Relaxed surfaces of Cu (Fm-3m)

Miller indices refer to the conventional cell with roughly a = 3.6 Å. A slab's termination, or an adsorbate's site, needn't be the most stable one. Unless it was free, the lattice is the bulk crystal's, which may come from another functional.

A (111) slab with S added as an adsorbate (Cu28S), relaxed in RPBE with the first 14 atoms held:
29
Lattice="-1.2983 6.7464 0 -6.4917 2.2488 0 0 0 20.5005" pbc="T T F"
Cu 0 0 5.856
Cu -3.895 2.249 5.856
Cu -1.298 2.249 5.856
Cu -5.193 4.498 5.856
Cu -2.597 4.498 5.856
Cu -6.492 6.746 5.856
Cu -3.895 6.746 5.856
Cu -2.597 1.499 7.953
Cu -6.492 3.748 7.953
Cu -3.895 3.748 7.953
Cu -1.298 3.748 7.953
Cu -5.193 5.997 7.953
Cu -2.597 5.997 7.953
Cu -6.492 8.246 7.953
Cu -1.306 0.762 10.058
Cu -5.183 2.984 10.073
Cu -2.603 2.986 10.058
Cu -6.509 5.245 10.073
Cu -1.298 5.247 10.062
Cu -3.888 5.264 10.073
Cu -5.179 7.496 10.058
Cu -5.193 4.498 12.116
Cu -2.585 4.495 12.137
Cu -1.307 6.737 12.137
Cu -6.495 6.758 12.137
Cu -3.958 2.285 12.224
Cu -1.235 2.285 12.224
Cu -3.895 6.673 12.224
S -2.597 1.499 13.817

A (111) slab with S added as an adsorbate (Cu28S), relaxed in RPBE with the first 14 atoms held:
29
Lattice="-1.2983 6.7464 0 -6.4917 2.2488 0 0 0 20.5005" pbc="T T F"
Cu 0 0 5.856
Cu -3.895 2.249 5.856
Cu -1.298 2.249 5.856
Cu -5.193 4.498 5.856
Cu -2.597 4.498 5.856
Cu -6.492 6.746 5.856
Cu -3.895 6.746 5.856
Cu -2.597 1.499 7.953
Cu -6.492 3.748 7.953
Cu -3.895 3.748 7.953
Cu -1.298 3.748 7.953
Cu -5.193 5.997 7.953
Cu -2.597 5.997 7.953
Cu -6.492 8.246 7.953
Cu -1.298 0.75 10.07
Cu -5.195 2.981 10.068
Cu -2.581 3.006 10.068
Cu -6.508 5.238 10.06
Cu -3.909 5.257 10.068
Cu -1.298 5.266 10.06
Cu -5.177 7.486 10.06
Cu -3.895 2.258 12.141
Cu -5.185 4.493 12.141
Cu -2.605 4.493 12.141
Cu -6.492 6.746 12.108
Cu -1.3 2.309 12.225
Cu -3.946 6.715 12.225
Cu -7.737 8.967 12.225
S -1.298 0.75 13.834
